Relaxed structures from a DFT study of the etch step (*O)SnF3 + HCl(g) → *OH + SnClF3(g) (HCl breaking the last Sn-O back bond; once the site has reacted with 2 HF; Sn in place of the reacting Si atom; the site also has a dative bond to *OH) on α-cristobalite SiO2(101) with 4.9 single silanols per nm²

They can include metastable forms, forms that only their symmetry keeps from distorting, and reference structures, such as a clean host or a free molecule. Many lattices were held, and may come from another functional. Learned potentials proposed many of the starting structures, and made any amorphous part.

A slab (3 F, 17 H, 63 O, 31 Si and 1 Sn atoms), relaxed in r2SCAN+rVV10 with the first 40 atoms held:
115
Lattice="12.8567 0 0 -2.0524 12.6918 0 0 0 22.5" pbc="T T F"
H 7.08 2.814 6
H 3.353 5.987 6
H -0.375 9.16 6
H 8.755 12.333 6
H 1.73 0.184 6.474
H 10.859 3.357 6.474
H 7.132 6.53 6.474
H 3.405 9.703 6.474
O 5.86 1.102 7.332
O 2.133 4.275 7.332
O 11.262 7.448 7.332
O 7.535 10.621 7.332
Si 6.589 2.542 7.355
Si 2.862 5.715 7.355
Si -0.866 8.888 7.355
Si 8.264 12.061 7.355
Si 2.254 0.295 7.843
O 9.267 0.518 7.774
Si 11.383 3.467 7.843
O 5.539 3.691 7.774
Si 7.656 6.64 7.843
O 1.812 6.864 7.774
Si 3.929 9.813 7.843
O 10.941 10.037 7.774
O 0 2.816 7.898
O 9.129 5.989 7.898
O 5.402 9.162 7.898
O 1.675 12.335 7.898
Si 5.232 0.017 8.345
O 2.383 1.84 8.29
Si 1.505 3.19 8.345
O 11.512 5.013 8.29
Si 10.634 6.363 8.345
O 7.785 8.186 8.29
Si 6.907 9.536 8.345
O 4.058 11.358 8.29
O 7.806 2.577 8.414
O 4.078 5.75 8.414
O 0.351 8.923 8.414
O 9.481 12.096 8.414
Si 9.105 1.717 8.845
O 10.409 2.671 8.87
Si 5.376 4.893 8.858
O 6.684 5.841 8.866
Si 1.646 8.065 8.852
O 2.953 9.017 8.867
Si 10.778 11.237 8.85
O -0.77 12.19 8.866
O 5.299 0.636 9.842
O 1.576 3.875 9.8
O 10.675 7.008 9.823
O 6.869 10.177 9.82
O 1.405 7.497 10.343
O 10.559 10.679 10.345
O 8.934 1.13 10.356
O 5.19 4.313 10.36
O 0.277 2.105 11.176
Si 4.623 0.324 11.261
Si 0.962 3.568 11.25
O 9.232 5.419 11.302
Si 10.085 6.796 11.309
Si 6.363 9.874 11.327
O 1.982 11.53 11.271
O 5.73 8.375 11.363
O 3.531 1.463 11.589
O -0.122 4.684 11.642
O 9.127 8.012 11.71
Si 9.597 1.44 11.787
Si 2.002 7.603 11.845
Si -1.682 10.846 11.835
O 5.29 10.986 11.804
Si 5.724 4.421 11.889
O 3.496 7.007 11.853
O -0.212 10.189 11.876
O 11.029 0.753 11.976
O 7.224 3.814 12.014
O 9.697 3.001 12.13
O -1.5 12.406 12.232
Si 12.577 1.087 12.308
O 2.161 3.611 12.343
Si 8.734 4.299 12.349
O 7.643 10.042 12.292
O 5.767 5.939 12.416
O 11.294 6.748 12.378
Si 4.984 7.361 12.396
O 2.104 9.135 12.357
Si 1.285 10.523 12.357
O 5.763 0.446 12.483
Si 3.375 2.624 12.722
O 4.773 3.447 12.796
Si -0.293 5.836 12.776
O 1.036 6.754 12.828
Si 8.888 9.168 12.821
O 8.582 0.789 12.95
H 5.85 1.312 12.917
O 10.206 10.112 12.883
Sn 5.193 11.827 13.57
H 8.546 1.31 13.771
O -0.145 1.796 13.768
O 1.282 11.267 13.803
O 8.788 4.773 13.887
O 4.99 7.962 13.894
O 2.976 1.916 14.131
H 4.48 8.762 14.094
H 0.728 1.738 14.183
H 9.6 5.146 14.25
O -0.644 5.156 14.206
H 3.225 0.991 14.259
H -0.392 4.235 14.334
O 8.59 8.514 14.262
F 3.814 10.611 14.274
H 2.08 11.058 14.32
F 6.597 11.062 14.64
F 6.856 0.579 14.814
H 7.858 8.896 14.759

A slab (3 F, 17 H, 63 O, 31 Si and 1 Sn atoms), relaxed in r2SCAN+rVV10 with the first 40 atoms held:
115
Lattice="12.8567 0 0 -2.0524 12.6918 0 0 0 22.5" pbc="T T F"
H 7.08 2.814 6
H 3.353 5.987 6
H -0.375 9.16 6
H 8.755 12.333 6
H 1.73 0.184 6.474
H 10.859 3.357 6.474
H 7.132 6.53 6.474
H 3.405 9.703 6.474
O 5.86 1.102 7.332
O 2.133 4.275 7.332
O 11.262 7.448 7.332
O 7.535 10.621 7.332
Si 6.589 2.542 7.355
Si 2.862 5.715 7.355
Si -0.866 8.888 7.355
Si 8.264 12.061 7.355
Si 2.254 0.295 7.843
O 9.267 0.518 7.774
Si 11.383 3.467 7.843
O 5.539 3.691 7.774
Si 7.656 6.64 7.843
O 1.812 6.864 7.774
Si 3.929 9.813 7.843
O 10.941 10.037 7.774
O 0 2.816 7.898
O 9.129 5.989 7.898
O 5.402 9.162 7.898
O 1.675 12.335 7.898
Si 5.232 0.017 8.345
O 2.383 1.84 8.29
Si 1.505 3.19 8.345
O 11.512 5.013 8.29
Si 10.634 6.363 8.345
O 7.785 8.186 8.29
Si 6.907 9.536 8.345
O 4.058 11.358 8.29
O 7.806 2.577 8.414
O 4.078 5.75 8.414
O 0.351 8.923 8.414
O 9.481 12.096 8.414
Si 9.105 1.717 8.846
Si 10.778 11.237 8.85
O 10.409 2.671 8.87
Si 5.376 4.893 8.858
O 6.684 5.842 8.866
Si 1.646 8.065 8.852
O 2.953 9.017 8.867
O -0.77 12.19 8.866
O 5.3 0.636 9.842
O 1.576 3.878 9.799
O 10.67 7.009 9.823
O 6.867 10.177 9.82
O 1.403 7.498 10.342
O 10.559 10.677 10.344
O 8.936 1.129 10.356
O 5.192 4.311 10.36
O 0.285 2.103 11.173
Si 4.628 0.32 11.262
Si 0.967 3.567 11.25
O 9.242 5.413 11.306
Si 10.088 6.795 11.312
Si 6.367 9.872 11.327
O 1.991 11.525 11.271
O 5.743 8.37 11.368
O 3.533 1.456 11.594
O -0.119 4.68 11.647
O 9.127 8.005 11.724
Si 9.602 1.435 11.787
O 3.502 7.01 11.84
Si 2.006 7.602 11.842
Si -1.677 10.844 11.831
O 5.289 10.978 11.807
Si 5.726 4.418 11.889
O -0.208 10.187 11.867
O 11.037 0.751 11.971
O 7.227 3.814 12.013
O 9.697 2.994 12.136
O -1.491 12.404 12.227
Si 12.584 1.084 12.304
O 2.168 3.61 12.34
O 7.653 10.052 12.283
Si 8.738 4.295 12.351
O 5.763 5.934 12.42
O 11.304 6.753 12.374
Si 4.987 7.359 12.396
O 2.106 9.132 12.36
Si 1.288 10.52 12.354
O 5.77 0.444 12.483
Si 3.378 2.62 12.724
O 4.779 3.439 12.796
Si -0.288 5.837 12.776
O 1.047 6.748 12.827
Si 8.891 9.173 12.822
H 5.857 1.311 12.914
O 10.212 10.112 12.882
O 8.593 0.778 12.951
Sn 5.194 11.823 13.571
H 8.547 1.305 13.768
O -0.139 1.79 13.765
O 1.276 11.263 13.8
O 8.791 4.768 13.89
O 4.982 7.959 13.894
O 2.973 1.917 14.133
H 4.472 8.759 14.09
H 0.737 1.736 14.176
O -0.647 5.166 14.209
H 3.224 0.993 14.268
H 9.604 5.14 14.252
O 8.585 8.532 14.267
F 3.804 10.622 14.275
H 2.08 11.062 14.313
H -0.381 4.251 14.352
F 6.587 11.033 14.64
F 6.872 0.58 14.814
H 7.88 8.949 14.774

A slab (3 F, 17 H, 63 O, 31 Si and 1 Sn atoms), relaxed in r2SCAN+rVV10 with the first 40 atoms held:
115
Lattice="12.8567 0 0 -2.0524 12.6918 0 0 0 22.5" pbc="T T F"
H 7.08 2.814 6
H 3.353 5.987 6
H -0.375 9.16 6
H 8.755 12.333 6
H 1.73 0.184 6.474
H 10.859 3.357 6.474
H 7.132 6.53 6.474
H 3.405 9.703 6.474
O 5.86 1.102 7.332
O 2.133 4.275 7.332
O 11.262 7.448 7.332
O 7.535 10.621 7.332
Si 6.589 2.542 7.355
Si 2.862 5.715 7.355
Si -0.866 8.888 7.355
Si 8.264 12.061 7.355
Si 2.254 0.295 7.843
O 9.267 0.518 7.774
Si 11.383 3.467 7.843
O 5.539 3.691 7.774
Si 7.656 6.64 7.843
O 1.812 6.864 7.774
Si 3.929 9.813 7.843
O 10.941 10.037 7.774
O 0 2.816 7.898
O 9.129 5.989 7.898
O 5.402 9.162 7.898
O 1.675 12.335 7.898
Si 5.232 0.017 8.345
O 2.383 1.84 8.29
Si 1.505 3.19 8.345
O 11.512 5.013 8.29
Si 10.634 6.363 8.345
O 7.785 8.186 8.29
Si 6.907 9.536 8.345
O 4.058 11.358 8.29
O 7.806 2.577 8.414
O 4.078 5.75 8.414
O 0.351 8.923 8.414
O 9.481 12.096 8.414
Si 9.111 1.723 8.841
Si 5.379 4.896 8.85
O 10.408 2.675 8.862
O 6.677 5.855 8.86
Si 1.646 8.062 8.853
O 2.953 9.021 8.865
Si 10.779 11.237 8.855
O -0.772 12.19 8.862
O 1.528 3.83 9.822
O 10.672 7.034 9.808
O 6.899 10.18 9.829
O 5.298 0.586 9.859
O 5.219 4.314 10.345
O 1.428 7.466 10.334
O 8.954 1.132 10.351
O 10.545 10.689 10.352
H 5.115 11.845 10.895
O 8.985 5.651 11.248
Si 4.56 0.446 11.31
O -0.018 2.259 11.262
Si 0.843 3.632 11.265
Si 9.98 6.929 11.257
O 5.374 8.62 11.322
Si 6.303 9.935 11.302
O 1.713 11.728 11.301
O 3.547 1.7 11.503
O -0.138 4.874 11.563
O 9.103 8.235 11.556
O 5.421 11.318 11.65
Si 9.461 1.636 11.808
O 9.643 3.229 11.856
Si 5.673 4.56 11.882
Si 1.908 7.699 11.865
Si 11.046 10.954 11.874
O 7.156 3.927 12.149
O 3.377 7.061 12.068
O -0.36 10.292 12.061
O 5.781 6.134 12.225
O 2.025 9.27 12.193
O -1.698 12.535 12.176
O 10.799 0.902 12.281
Si 8.689 4.47 12.303
Si 12.397 1.206 12.42
O 2 3.618 12.396
O 11.125 6.802 12.382
Si 4.9 7.481 12.404
O 7.409 9.934 12.439
Si 1.181 10.636 12.387
O 5.662 0.543 12.463
H 7.51 2.019 12.742
Si 3.345 2.772 12.712
Si -0.405 5.954 12.742
O 4.62 3.77 12.812
O 0.861 6.954 12.846
Si 8.805 9.212 12.822
O 8.191 1.321 12.856
O 9.998 10.291 12.901
Sn 4.927 12.326 13.616
O 8.923 4.888 13.836
O -0.152 1.843 13.88
O 5.156 8.026 13.901
O 1.315 11.207 13.893
F 4.026 10.613 13.993
O 3.037 2.048 14.129
H 9.815 5.102 14.144
O -0.772 5.213 14.139
H 4.782 8.895 14.125
H 0.747 1.729 14.221
O 8.694 8.436 14.224
H 2.145 10.978 14.334
F 6.605 11.735 14.299
H -0.343 4.378 14.358
H 3.721 1.502 14.535
H 7.824 8.147 14.517
F 6.318 0.623 15.126

A slab (1 Cl, 3 F, 18 H, 63 O, 31 Si and 1 Sn atoms), relaxed in r2SCAN+rVV10 with the first 40 atoms held:
117
Lattice="12.8567 0 0 -2.0524 12.6918 0 0 0 22.5" pbc="T T F"
H 7.08 2.814 6
H 3.353 5.987 6
H -0.375 9.16 6
H 8.755 12.333 6
H 1.73 0.184 6.474
H 10.859 3.357 6.474
H 7.132 6.53 6.474
H 3.405 9.703 6.474
O 5.86 1.102 7.332
O 2.133 4.275 7.332
O 11.262 7.448 7.332
O 7.535 10.621 7.332
Si 6.589 2.542 7.355
Si 2.862 5.715 7.355
Si -0.866 8.888 7.355
Si 8.264 12.061 7.355
Si 2.254 0.295 7.843
O 9.267 0.518 7.774
Si 11.383 3.467 7.843
O 5.539 3.691 7.774
Si 7.656 6.64 7.843
O 1.812 6.864 7.774
Si 3.929 9.813 7.843
O 10.941 10.037 7.774
O 0 2.816 7.898
O 9.129 5.989 7.898
O 5.402 9.162 7.898
O 1.675 12.335 7.898
Si 5.232 0.017 8.345
O 2.383 1.84 8.29
Si 1.505 3.19 8.345
O 11.512 5.013 8.29
Si 10.634 6.363 8.345
O 7.785 8.186 8.29
Si 6.907 9.536 8.345
O 4.058 11.358 8.29
O 7.806 2.577 8.414
O 4.078 5.75 8.414
O 0.351 8.923 8.414
O 9.481 12.096 8.414
Si 9.102 1.718 8.849
Si 5.377 4.894 8.848
Si 10.779 11.236 8.848
O 10.409 2.665 8.874
O 6.679 5.85 8.863
Si 1.648 8.062 8.857
O 2.952 9.022 8.863
O -0.772 12.19 8.866
O 5.266 0.625 9.83
O 1.577 3.869 9.809
O 10.671 7.056 9.799
O 6.933 10.177 9.832
O 5.205 4.297 10.339
O 1.46 7.464 10.342
O 10.534 10.671 10.335
O 8.906 1.11 10.362
H 5.566 12.038 10.969
O 0.266 2.179 11.247
O 9.224 5.454 11.225
Si 4.685 0.499 11.333
Si 0.98 3.628 11.285
Si 10.042 6.848 11.267
Si 6.363 9.97 11.326
O 5.477 8.635 11.401
O 1.966 11.736 11.538
O 3.61 1.69 11.568
O -0.088 4.783 11.637
O 9.05 8.064 11.633
O 5.429 11.324 11.613
Si 9.585 1.457 11.798
Si 5.762 4.545 11.838
O -0.222 10.206 11.834
Si -1.691 10.857 11.816
Si 1.993 7.67 11.863
O 11.032 0.792 11.976
O 7.236 3.92 12.045
O 3.47 7.037 12.025
O 9.68 3.03 12.057
O 5.872 6.116 12.175
O 2.116 9.227 12.232
O -1.511 12.421 12.184
O 5.931 0.78 12.32
Si 12.584 1.105 12.328
Si 8.769 4.351 12.318
O 11.237 6.818 12.349
O 2.152 3.683 12.405
Si 4.985 7.448 12.412
O 7.538 10.02 12.419
Si 1.243 10.573 12.425
Si 3.452 2.785 12.758
Si -0.33 5.937 12.756
O 0.973 6.886 12.846
Si 8.871 9.167 12.817
O 4.771 3.744 12.853
O 10.159 10.142 12.856
O 8.658 0.721 12.965
Sn 4.703 12.307 13.64
F 4.294 10.404 13.735
H 9.158 0.505 13.772
O -0.154 1.715 13.829
O 8.938 4.895 13.825
O 5.238 7.889 13.945
O 1.053 11.02 13.955
O 3.173 2.077 14.187
H 6.09 2.964 14.218
H 9.826 5.083 14.16
O -0.746 5.269 14.178
H 4.899 8.77 14.177
H 0.682 1.566 14.288
O 8.713 8.51 14.276
H 1.792 11.452 14.417
H 3.807 1.422 14.519
H -0.254 4.503 14.488
H 7.878 8.08 14.491
F 3.092 12.573 14.772
F 6.035 12.132 15.017
Cl 6.844 2.377 15.091

A slab (1 Cl, 3 F, 18 H, 63 O, 31 Si and 1 Sn atoms), relaxed in r2SCAN+rVV10 with the first 40 atoms held:
117
Lattice="12.8567 0 0 -2.0524 12.6918 0 0 0 22.5" pbc="T T F"
H 7.08 2.814 6
H 3.353 5.987 6
H -0.375 9.16 6
H 8.755 12.333 6
H 1.73 0.184 6.474
H 10.859 3.357 6.474
H 7.132 6.53 6.474
H 3.405 9.703 6.474
O 5.86 1.102 7.332
O 2.133 4.275 7.332
O 11.262 7.448 7.332
O 7.535 10.621 7.332
Si 6.589 2.542 7.355
Si 2.862 5.715 7.355
Si -0.866 8.888 7.355
Si 8.264 12.061 7.355
Si 2.254 0.295 7.843
O 9.267 0.518 7.774
Si 11.383 3.467 7.843
O 5.539 3.691 7.774
Si 7.656 6.64 7.843
O 1.812 6.864 7.774
Si 3.929 9.813 7.843
O 10.941 10.037 7.774
O 0 2.816 7.898
O 9.129 5.989 7.898
O 5.402 9.162 7.898
O 1.675 12.335 7.898
Si 5.232 0.017 8.345
O 2.383 1.84 8.29
Si 1.505 3.19 8.345
O 11.512 5.013 8.29
Si 10.634 6.363 8.345
O 7.785 8.186 8.29
Si 6.907 9.536 8.345
O 4.058 11.358 8.29
O 7.806 2.577 8.414
O 4.078 5.75 8.414
O 0.351 8.923 8.414
O 9.481 12.096 8.414
Si 10.78 11.237 8.847
Si 9.105 1.717 8.854
O 10.409 2.668 8.877
Si 5.376 4.9 8.851
O 6.686 5.842 8.865
Si 1.648 8.064 8.856
O 2.951 9.023 8.861
O -0.77 12.193 8.864
O 1.552 3.872 9.807
O 10.604 7.01 9.824
O 7.05 10.144 9.816
O 5.253 0.609 9.857
O 1.44 7.497 10.349
O 10.572 10.659 10.331
O 8.885 1.115 10.365
O 5.163 4.358 10.356
H 5.524 11.993 10.716
O 0.183 2.182 11.204
Si 6.288 10.005 11.23
Si 4.643 0.506 11.344
Si 0.895 3.635 11.258
O 9.222 5.365 11.318
Si 9.971 6.811 11.299
O 5.48 8.611 11.317
O 5.248 11.249 11.265
O 3.601 1.707 11.599
O -0.166 4.8 11.595
O 8.957 8.025 11.651
O 1.99 11.761 11.658
Si -1.707 10.861 11.832
Si 9.507 1.341 11.858
Si 5.67 4.604 11.877
Si 1.959 7.681 11.877
O -0.224 10.243 11.926
O 10.994 0.764 11.972
O 7.124 3.909 12.043
O 3.44 7.053 12.02
O -1.547 12.433 12.189
Si 12.538 1.114 12.314
O 9.458 2.882 12.265
O 5.822 6.155 12.276
O 2.1 9.23 12.298
O 5.934 0.86 12.384
H 6.186 1.805 12.388
O 2.043 3.676 12.396
Si 8.659 4.296 12.404
O 11.185 6.84 12.365
Si 4.945 7.515 12.394
O 7.45 10.105 12.371
Si 1.247 10.584 12.525
Si -0.385 5.938 12.742
Si 3.356 2.82 12.778
O 4.653 3.789 12.837
O 0.929 6.878 12.831
Si 8.768 9.199 12.775
O 10.088 10.139 12.811
O 8.663 0.356 12.924
H 7.089 12.209 13.064
F 4.306 10.975 13.687
O -0.175 1.763 13.794
O 8.769 4.899 13.891
O 5.144 8.107 13.887
H 4.824 9.008 14.05
O 1.076 11.019 14.057
H 0.674 1.639 14.24
O 3.041 2.111 14.192
H 9.64 5.123 14.245
O -0.778 5.244 14.155
Sn 6.796 0.084 14.28
O 8.57 8.593 14.251
H -0.325 4.437 14.42
H 7.694 8.281 14.503
H 1.776 11.533 14.494
H 3.7 1.525 14.602
Cl 7.105 2.307 14.874
F 4.93 0.143 14.97
F 6.024 11.999 15.478

A slab (1 Cl, 3 F, 18 H, 63 O, 31 Si and 1 Sn atoms), relaxed in r2SCAN+rVV10 with the first 40 atoms held:
117
Lattice="12.8567 0 0 -2.0524 12.6918 0 0 0 22.5" pbc="T T F"
H 7.08 2.814 6
H 3.353 5.987 6
H -0.375 9.16 6
H 8.755 12.333 6
H 1.73 0.184 6.474
H 10.859 3.357 6.474
H 7.132 6.53 6.474
H 3.405 9.703 6.474
O 5.86 1.102 7.332
O 2.133 4.275 7.332
O 11.262 7.448 7.332
O 7.535 10.621 7.332
Si 6.589 2.542 7.355
Si 2.862 5.715 7.355
Si -0.866 8.888 7.355
Si 8.264 12.061 7.355
Si 2.254 0.295 7.843
O 9.267 0.518 7.774
Si 11.383 3.467 7.843
O 5.539 3.691 7.774
Si 7.656 6.64 7.843
O 1.812 6.864 7.774
Si 3.929 9.813 7.843
O 10.941 10.037 7.774
O 0 2.816 7.898
O 9.129 5.989 7.898
O 5.402 9.162 7.898
O 1.675 12.335 7.898
Si 5.232 0.017 8.345
O 2.383 1.84 8.29
Si 1.505 3.19 8.345
O 11.512 5.013 8.29
Si 10.634 6.363 8.345
O 7.785 8.186 8.29
Si 6.907 9.536 8.345
O 4.058 11.358 8.29
O 7.806 2.577 8.414
O 4.078 5.75 8.414
O 0.351 8.923 8.414
O 9.481 12.096 8.414
Si 9.103 1.719 8.851
O 10.409 2.666 8.869
Si 5.377 4.894 8.855
O 6.678 5.853 8.861
Si 1.645 8.062 8.852
O 2.953 9.021 8.866
Si 10.778 11.236 8.851
O -0.772 12.187 8.863
O 1.565 3.873 9.8
O 10.682 7.043 9.806
O 6.915 10.182 9.826
O 5.308 0.582 9.86
O 1.426 7.464 10.332
O 10.528 10.678 10.341
O 8.911 1.13 10.367
O 5.198 4.323 10.352
H 5.081 11.727 10.912
O 0.18 2.181 11.195
O 9.142 5.509 11.224
Si 4.601 0.409 11.32
Si 0.924 3.617 11.253
Si 10.033 6.856 11.268
O 5.479 8.545 11.319
Si 6.369 9.88 11.304
O 1.783 11.674 11.298
O 3.572 1.642 11.548
O -0.128 4.787 11.594
O 9.091 8.108 11.624
O 5.424 11.224 11.668
Si 9.548 1.528 11.802
Si -1.75 10.885 11.842
Si 5.719 4.519 11.878
Si 1.948 7.657 11.855
O -0.304 10.191 11.935
O 9.695 3.108 12.011
O 3.426 7.026 11.999
O 10.964 0.824 12.065
O 7.204 3.907 12.05
O 2.075 9.22 12.226
O -1.563 12.453 12.185
Si 12.532 1.141 12.332
Si 8.725 4.384 12.308
O 5.815 6.085 12.277
O 2.091 3.651 12.37
O 11.202 6.784 12.375
Si 4.936 7.433 12.399
O 7.499 9.942 12.414
Si 1.204 10.578 12.355
O 5.718 0.497 12.465
Si 3.393 2.755 12.722
O 4.695 3.708 12.829
Si -0.356 5.902 12.752
O 0.933 6.876 12.84
Si 8.858 9.162 12.839
O 10.088 10.202 12.885
O 8.512 0.988 12.996
Sn 4.94 12.22 13.582
O -0.115 1.808 13.8
O 8.881 4.9 13.825
H 8.862 1.28 13.885
O 5.125 8.019 13.891
O 1.225 11.172 13.861
F 3.867 10.628 14.024
O 3.013 2.06 14.142
H 4.702 8.864 14.112
H 0.775 1.727 14.176
H 9.761 5.093 14.174
O -0.721 5.183 14.161
H -0.346 4.313 14.337
O 8.715 8.471 14.281
H 2.046 10.965 14.332
H 3.623 1.415 14.515
F 6.437 11.41 14.455
H 7.843 8.178 14.563
F 6.533 0.635 15.134
H 7.894 1.384 15.822
Cl 9.112 1.877 15.84

A slab (1 Cl, 3 F, 18 H, 63 O, 31 Si and 1 Sn atoms), relaxed in r2SCAN+rVV10 with the first 40 atoms held:
117
Lattice="12.8567 0 0 -2.0524 12.6918 0 0 0 22.5" pbc="T T F"
H 7.08 2.814 6
H 3.353 5.987 6
H -0.375 9.16 6
H 8.755 12.333 6
H 1.73 0.184 6.474
H 10.859 3.357 6.474
H 7.132 6.53 6.474
H 3.405 9.703 6.474
O 5.86 1.102 7.332
O 2.133 4.275 7.332
O 11.262 7.448 7.332
O 7.535 10.621 7.332
Si 6.589 2.542 7.355
Si 2.862 5.715 7.355
Si -0.866 8.888 7.355
Si 8.264 12.061 7.355
Si 2.254 0.295 7.843
O 9.267 0.518 7.774
Si 11.383 3.467 7.843
O 5.539 3.691 7.774
Si 7.656 6.64 7.843
O 1.812 6.864 7.774
Si 3.929 9.813 7.843
O 10.941 10.037 7.774
O 0 2.816 7.898
O 9.129 5.989 7.898
O 5.402 9.162 7.898
O 1.675 12.335 7.898
Si 5.232 0.017 8.345
O 2.383 1.84 8.29
Si 1.505 3.19 8.345
O 11.512 5.013 8.29
Si 10.634 6.363 8.345
O 7.785 8.186 8.29
Si 6.907 9.536 8.345
O 4.058 11.358 8.29
O 7.806 2.577 8.414
O 4.078 5.75 8.414
O 0.351 8.923 8.414
O 9.481 12.096 8.414
Si 9.102 1.72 8.847
O 10.408 2.666 8.871
Si 5.373 4.893 8.854
O 6.678 5.848 8.863
Si 1.647 8.063 8.851
O 2.954 9.023 8.866
Si 10.778 11.237 8.852
O -0.771 12.187 8.863
O 1.567 3.879 9.797
O 10.678 7.011 9.823
O 6.923 10.175 9.83
O 5.329 0.595 9.852
O 5.161 4.315 10.344
O 1.44 7.475 10.333
O 10.535 10.684 10.346
O 8.904 1.13 10.361
H 5.061 11.633 10.94
O 0.221 2.165 11.191
O 1.825 11.642 11.244
Si 4.628 0.384 11.306
Si 0.95 3.611 11.258
O 9.152 5.491 11.28
Si 10.075 6.82 11.31
O 5.571 8.476 11.327
Si 6.418 9.837 11.315
O 3.579 1.591 11.554
O -0.108 4.764 11.623
O 9.138 8.077 11.674
O 5.427 11.147 11.697
Si 9.562 1.498 11.788
Si 1.983 7.66 11.849
Si -1.721 10.882 11.84
Si 5.713 4.461 11.862
O -0.272 10.189 11.909
O 10.986 0.797 12.003
O 7.2 3.826 11.952
O 3.463 7.026 11.968
O 9.689 3.069 12.072
O 2.116 9.223 12.236
O -1.535 12.449 12.197
Si 12.543 1.13 12.315
Si 8.694 4.341 12.306
O 5.827 6.015 12.303
Si 1.237 10.576 12.324
O 2.135 3.64 12.353
O 11.254 6.736 12.4
Si 4.976 7.383 12.399
O 7.554 9.938 12.414
O 5.745 0.45 12.453
Si 3.399 2.705 12.725
O 4.721 3.635 12.833
Si -0.286 5.881 12.795
O 0.976 6.892 12.837
Si 8.907 9.154 12.866
O 10.137 10.196 12.897
O 8.549 0.914 12.985
Sn 4.956 12.177 13.584
O -0.187 1.808 13.787
O 8.831 4.929 13.801
O 1.263 11.23 13.81
H 8.891 1.229 13.861
O 5.152 7.97 13.894
O 2.989 1.996 14.129
H 4.71 8.8 14.128
F 3.868 10.623 14.093
H 0.699 1.823 14.178
O -0.413 5.186 14.243
H -0.646 4.253 14.277
O 8.758 8.517 14.33
H 2.057 10.979 14.308
H 3.425 1.171 14.369
F 6.444 11.394 14.494
H 8.73 4.335 14.554
H 7.919 8.121 14.58
F 6.585 0.676 15.103
H 7.754 1.55 15.644
Cl 8.929 2.181 15.76

A slab (1 Cl, 3 F, 18 H, 63 O, 31 Si and 1 Sn atoms), relaxed in r2SCAN+rVV10 with the first 40 atoms held:
117
Lattice="12.8567 0 0 -2.0524 12.6918 0 0 0 22.5" pbc="T T F"
H 7.08 2.814 6
H 3.353 5.987 6
H -0.375 9.16 6
H 8.755 12.333 6
H 1.73 0.184 6.474
H 10.859 3.357 6.474
H 7.132 6.53 6.474
H 3.405 9.703 6.474
O 5.86 1.102 7.332
O 2.133 4.275 7.332
O 11.262 7.448 7.332
O 7.535 10.621 7.332
Si 6.589 2.542 7.355
Si 2.862 5.715 7.355
Si -0.866 8.888 7.355
Si 8.264 12.061 7.355
Si 2.254 0.295 7.843
O 9.267 0.518 7.774
Si 11.383 3.467 7.843
O 5.539 3.691 7.774
Si 7.656 6.64 7.843
O 1.812 6.864 7.774
Si 3.929 9.813 7.843
O 10.941 10.037 7.774
O 0 2.816 7.898
O 9.129 5.989 7.898
O 5.402 9.162 7.898
O 1.675 12.335 7.898
Si 5.232 0.017 8.345
O 2.383 1.84 8.29
Si 1.505 3.19 8.345
O 11.512 5.013 8.29
Si 10.634 6.363 8.345
O 7.785 8.186 8.29
Si 6.907 9.536 8.345
O 4.058 11.358 8.29
O 7.806 2.577 8.414
O 4.078 5.75 8.414
O 0.351 8.923 8.414
O 9.481 12.096 8.414
Si 9.103 1.718 8.848
Si 5.377 4.894 8.848
Si 10.779 11.236 8.848
O 10.409 2.665 8.873
O 6.679 5.85 8.863
Si 1.648 8.062 8.857
O 2.952 9.022 8.863
O -0.772 12.19 8.865
O 5.266 0.624 9.831
O 1.579 3.874 9.806
O 10.67 7.054 9.8
O 6.931 10.177 9.831
O 5.205 4.296 10.338
O 1.459 7.464 10.342
O 10.535 10.673 10.335
O 8.909 1.108 10.363
H 5.565 12.042 10.962
O 0.259 2.181 11.234
O 9.211 5.464 11.233
Si 4.682 0.499 11.333
Si 0.975 3.631 11.278
Si 10.038 6.854 11.268
Si 6.357 9.973 11.325
O 5.47 8.637 11.399
O 1.966 11.734 11.539
O 3.604 1.688 11.566
O -0.095 4.784 11.627
O 9.051 8.074 11.631
O 5.427 11.329 11.608
Si 9.584 1.462 11.799
Si 5.757 4.546 11.839
O -0.226 10.211 11.842
Si -1.694 10.862 11.818
Si 1.988 7.668 11.865
O 11.031 0.801 11.993
O 9.676 3.036 12.049
O 3.466 7.037 12.027
O 7.23 3.92 12.052
O 5.867 6.117 12.173
O 2.11 9.226 12.235
O -1.513 12.428 12.183
O 5.925 0.783 12.323
Si 12.586 1.114 12.326
Si 8.763 4.354 12.321
O 2.143 3.682 12.401
O 11.232 6.819 12.351
Si 4.981 7.45 12.412
O 7.53 10.024 12.418
Si 1.241 10.574 12.43
Si 3.444 2.785 12.754
Si -0.336 5.933 12.751
O 0.967 6.883 12.845
Si 8.866 9.175 12.817
O 4.762 3.746 12.85
O 10.151 10.154 12.857
O 8.653 0.729 12.966
Sn 4.703 12.309 13.638
F 4.296 10.404 13.723
H 9.153 0.512 13.773
O -0.131 1.737 13.821
O 8.936 4.887 13.831
O 5.236 7.892 13.943
O 1.058 11.024 13.959
O 3.158 2.078 14.183
H 6.091 2.966 14.213
H 9.824 5.091 14.158
O -0.746 5.248 14.167
H 4.897 8.773 14.174
H 0.719 1.605 14.261
O 8.706 8.516 14.274
H -0.289 4.444 14.434
H 1.8 11.452 14.421
H 3.791 1.424 14.519
H 7.866 8.095 14.491
F 3.096 12.568 14.776
F 6.037 12.133 15.013
Cl 6.835 2.377 15.093
